Relaxed point defects in SbBiSc2 (R-3m)

Each is one defect in a periodic cell, named by the atoms that it adds and removes. Nearby atoms may have rearranged, and its site needn't be the most stable one. Unless it was free, the lattice is the bulk crystal's, which may come from another functional.

One interstitial H atom (Bi8HSb8Sc16), relaxed in r2SCAN+rVV10 with the lattice free:
33
Lattice="4.1871 7.2523 0 4.1944 -7.2565 0.0055 0.0033 -24.1761 -13.6965" pbc="T T T"
Sb 4.198 -16.932 -13.692
Sc 4.128 -26.561 -12.163
Sc 2.133 -22.967 -12.061
Sc 4.205 -19.378 -12.061
Sc 6.334 -23 -11.976
Bi 4.218 -21.778 -10.264
Bi 2.01 -18.298 -10.285
Bi 6.273 -18.13 -10.301
H 3.149 -16.326 -10.285
Bi 4.287 -14.354 -10.285
Sc 4.158 -16.908 -8.588
Sc 2.092 -13.273 -8.509
Sc 4.164 -9.685 -8.509
Sc 6.363 -13.347 -8.401
Sb 2.099 -15.72 -6.878
Sb 0.03 -12.054 -6.84
Sb 4.203 -12.1 -6.844
Sb 2.077 -8.509 -6.84
Sc 4.19 -14.52 -5.183
Sc 2.118 -10.896 -5.157
Sc 6.293 -10.878 -5.183
Sc 4.185 -7.254 -5.208
Bi 4.209 -9.659 -3.434
Bi 2.1 -6.05 -3.443
Bi 6.279 -6.073 -3.434
Bi 4.195 -2.425 -3.43
Sc 4.196 -4.854 -1.685
Sc 2.109 -1.221 -1.666
Sc 6.299 -1.212 -1.685
Sc 4.176 2.421 -1.716
Sb 6.285 -3.632 -0.023
Sb 4.217 0.034 -0.033
Sb 6.264 3.578 -0.033
